Relaxed point defects in VNb4ZnSb2 (I4/mcm)

Each is one defect in a periodic cell, named by the atoms that it adds and removes. Nearby atoms may have rearranged, and its site needn't be the most stable one. Unless it was free, the lattice is the bulk crystal's, which may come from another functional.

One Nb vacancy (Nb31Sb16V8Zn8), relaxed in r2SCAN:
63
Lattice="0 0 -10.1681 -10.5398 0 0 0 10.5398 0" pbc="T T T"
Sb -1.508 3.446 -10.167
Zn -10.508 0.104 -8.918
Zn -5.258 5.271 -8.897
V -0.036 5.307 -8.881
V -5.256 10.532 -8.916
Nb -6.124 2.99 -7.668
Sb -8.901 3.548 -7.663
Nb -2.977 4.465 -7.653
Nb -8.213 0.782 -7.609
Sb -3.607 1.704 -7.624
Nb -7.565 6.056 -7.638
Sb -1.689 6.986 -7.617
Nb -4.45 7.53 -7.61
Nb -9.727 8.298 -7.645
Sb -6.944 8.819 -7.629
Nb -2.266 9.751 -7.649
Nb -0.845 2.272 -7.524
Zn -10.522 0.001 -6.35
V -5.29 0.003 -6.35
Zn -5.283 5.245 -6.359
V -10.534 5.281 -6.346
Nb -2.262 0.843 -5.084
Sb -6.976 1.719 -5.085
Nb -9.747 2.32 -5.084
Nb -4.476 2.989 -5.084
Sb -1.721 3.608 -5.083
Nb -7.596 4.472 -5.084
Nb -3.012 6.098 -5.084
Sb -8.848 6.991 -5.085
Nb -6.072 7.537 -5.084
Nb -0.811 8.276 -5.084
Sb -3.575 8.872 -5.084
Nb -8.232 9.746 -5.084
Zn -10.523 0.001 -3.818
V -5.29 0.003 -3.818
Zn -5.282 5.245 -3.809
V -10.534 5.281 -3.822
Nb -8.213 0.783 -2.56
Nb -0.844 2.271 -2.642
Sb -1.689 6.987 -2.552
Nb -4.45 7.53 -2.558
Sb -3.608 1.705 -2.544
Nb -6.125 2.99 -2.5
Sb -8.901 3.55 -2.505
Nb -2.977 4.466 -2.514
Nb -7.564 6.057 -2.53
Nb -9.726 8.297 -2.524
Sb -6.944 8.82 -2.539
Nb -2.266 9.751 -2.519
Zn -5.258 5.271 -1.271
V -0.037 5.308 -1.288
V -5.256 10.531 -1.252
Zn -10.507 0.103 -1.25
Nb -2.369 0.761 -0.001
Sb -7.026 1.671 0
Nb -4.429 3.011 0.001
Nb -7.502 4.481 0
Nb -2.938 5.998 0
Sb -8.87 6.95 0
Nb -6.104 7.513 0
Nb -0.8 8.329 0
Sb -3.592 8.776 0
Nb -8.239 9.684 0.001

One V vacancy (Nb32Sb16V7Zn8, net moment 2.7 μB), relaxed in r2SCAN:
63
Lattice="0 0 -10.1681 -10.5398 0 0 0 10.5398 0" pbc="T T T"
Sb -6.949 1.679 -10.156
Sb -3.591 8.861 -10.156
Sb -1.608 3.662 -10.043
Sb -8.932 6.878 -10.043
V -5.27 0 -8.897
Zn 0 0 -8.897
Zn -5.27 5.27 -8.897
Sb -8.932 3.662 -7.752
Sb -1.608 6.878 -7.752
Nb -8.274 0.839 -7.613
Sb -3.591 1.679 -7.638
Nb -0.826 2.232 -7.598
Nb -6.108 3.004 -7.613
Nb -3.038 4.444 -7.598
Nb -7.502 6.096 -7.598
Nb -4.431 7.535 -7.613
Nb -9.713 8.308 -7.598
Sb -6.949 8.861 -7.638
Nb -2.266 9.701 -7.613
V -5.27 0 -6.343
Zn 0 0 -6.343
Zn -5.27 5.27 -6.343
V 0 5.27 -6.322
Nb -2.28 0.807 -5.092
Sb -6.967 1.697 -5.079
Nb -9.728 2.28 -5.115
Nb -4.463 2.99 -5.092
Sb -1.698 3.572 -5.07
Nb -7.549 4.458 -5.115
Nb -2.99 6.082 -5.115
Sb -8.842 6.967 -5.07
Nb -6.077 7.55 -5.092
Nb -0.812 8.26 -5.115
Sb -3.573 8.843 -5.079
Nb -8.26 9.733 -5.092
V -5.27 0 -3.813
Zn 0 0 -3.813
Zn -5.27 5.27 -3.813
V 0 5.27 -3.813
Sb -8.842 3.572 -2.556
Sb -1.698 6.967 -2.556
Nb -8.26 0.807 -2.534
Sb -3.573 1.697 -2.548
Nb -0.812 2.28 -2.511
Nb -6.077 2.99 -2.534
Nb -2.99 4.458 -2.511
Nb -7.549 6.082 -2.511
Nb -4.463 7.55 -2.534
Nb -9.728 8.26 -2.511
Sb -6.967 8.843 -2.548
Nb -2.28 9.733 -2.534
V -5.27 0 -1.283
Zn 0 0 -1.284
Zn -5.27 5.27 -1.284
V 0 5.27 -1.304
Nb -2.266 0.839 -0.014
Nb -9.713 2.232 -0.028
Nb -4.431 3.004 -0.014
Nb -7.502 4.444 -0.028
Nb -3.038 6.096 -0.028
Nb -6.108 7.535 -0.014
Nb -0.826 8.308 -0.028
Nb -8.274 9.701 -0.014

One Zn vacancy (Nb32Sb16V8Zn7, net moment 0.7 μB), relaxed in r2SCAN:
63
Lattice="0 0 -10.1681 -10.5398 0 0 0 10.5398 0" pbc="T T T"
Nb -4.452 2.988 -10.155
Nb -7.551 4.452 -10.155
Nb -2.988 6.088 -10.155
Nb -6.088 7.551 -10.155
Nb -2.206 0.793 -10.109
Nb -9.747 2.206 -10.109
Nb -0.793 8.334 -10.109
Nb -8.334 9.747 -10.109
V -5.27 0 -8.897
Zn -5.27 5.27 -8.897
V 0 5.27 -8.897
Nb -8.334 0.793 -7.685
Nb -0.793 2.206 -7.685
Nb -9.747 8.334 -7.685
Nb -2.206 9.747 -7.685
Sb -3.582 1.682 -7.613
Nb -6.088 2.988 -7.639
Sb -8.858 3.582 -7.613
Nb -2.988 4.452 -7.639
Nb -7.551 6.088 -7.639
Sb -1.682 6.958 -7.613
Nb -4.452 7.551 -7.639
Sb -6.958 8.858 -7.613
Zn 0 0 -6.365
Zn -5.27 5.27 -6.365
V -5.27 0 -6.346
V 0 5.27 -6.346
Nb -2.273 0.808 -5.076
Sb -6.974 1.693 -5.098
Nb -9.732 2.273 -5.076
Nb -4.464 2.985 -5.089
Sb -1.693 3.566 -5.098
Nb -7.555 4.464 -5.089
Nb -2.985 6.076 -5.089
Sb -8.846 6.974 -5.098
Nb -6.076 7.555 -5.089
Nb -0.808 8.266 -5.076
Sb -3.566 8.846 -5.098
Nb -8.266 9.732 -5.076
V -5.27 0 -3.813
Zn 0 0 -3.813
Zn -5.27 5.27 -3.813
V 0 5.27 -3.813
Nb -8.266 0.808 -2.55
Nb -0.808 2.273 -2.55
Nb -9.732 8.266 -2.55
Nb -2.273 9.732 -2.55
Sb -3.566 1.693 -2.528
Nb -6.076 2.985 -2.537
Sb -8.846 3.566 -2.528
Nb -2.985 4.464 -2.537
Nb -7.555 6.076 -2.537
Sb -1.693 6.974 -2.528
Nb -4.464 7.555 -2.537
Sb -6.974 8.846 -2.528
V -5.27 0 -1.28
Zn 0 0 -1.261
Zn -5.27 5.27 -1.261
V 0 5.27 -1.28
Sb -6.958 1.682 -0.013
Sb -1.682 3.582 -0.013
Sb -8.858 6.958 -0.013
Sb -3.582 8.858 -0.013

One Sb vacancy (Nb32Sb15V8Zn8, net moment 2.1 μB), relaxed in r2SCAN:
63
Lattice="0 0 -10.1681 -10.5398 0 0 0 10.5398 0" pbc="T T T"
Nb -2.267 0.876 -10.148
Nb -9.714 2.237 -10.137
Nb -4.394 3.003 -10.148
Nb -7.569 4.525 -10.147
Nb -3.032 6.096 -10.137
Nb -6.077 7.509 -10.148
Nb -0.745 8.241 -10.147
Nb -8.3 9.732 -10.148
V -10.298 5.511 -9.08
Zn -5.276 5.257 -8.877
V -5.276 10.534 -8.884
Zn -0.013 10.533 -8.877
Nb -7.565 6.086 -7.663
Nb -9.724 8.245 -7.663
Sb -6.975 8.835 -7.651
Nb -8.259 0.812 -7.616
Sb -3.582 1.688 -7.612
Nb -0.822 2.262 -7.647
Nb -6.081 3 -7.598
Sb -8.871 3.592 -7.635
Nb -3.008 4.448 -7.647
Sb -1.678 6.939 -7.635
Nb -4.458 7.55 -7.616
Nb -2.27 9.728 -7.598
V -10.512 5.297 -6.352
Zn -5.275 5.281 -6.342
Zn -10.529 10.535 -6.342
V -5.282 10.528 -6.347
Nb -2.275 0.808 -5.07
Sb -6.966 1.697 -5.082
Nb -9.729 2.275 -5.054
Nb -4.462 2.995 -5.07
Sb -1.693 3.577 -5.105
Nb -7.553 4.46 -5.056
Nb -2.994 6.08 -5.054
Sb -8.837 6.973 -5.072
Nb -6.083 7.571 -5.066
Nb -0.81 8.257 -5.056
Sb -3.573 8.844 -5.082
Nb -8.238 9.726 -5.066
V 0 5.27 -3.856
Zn -5.285 5.282 -3.812
Zn -10.528 10.525 -3.812
V -5.283 10.527 -3.81
Nb -8.269 0.838 -2.553
Nb -0.83 2.242 -2.56
Nb -6.099 2.998 -2.573
Nb -3.028 4.44 -2.56
Nb -4.432 7.541 -2.553
Nb -2.272 9.711 -2.573
Sb -3.592 1.678 -2.525
Nb -7.531 6.093 -2.493
Nb -9.716 8.278 -2.493
Sb -6.966 8.844 -2.478
Sb -8.933 3.663 -2.414
Sb -1.607 6.877 -2.414
Zn -0.016 0.004 -1.266
Zn -5.265 5.254 -1.266
V -5.275 10.534 -1.257
Sb -1.562 3.707 -0.086
Sb -6.935 1.721 -0.001
V -8.683 7.127 -0.043
Sb -3.549 8.875 -0.001
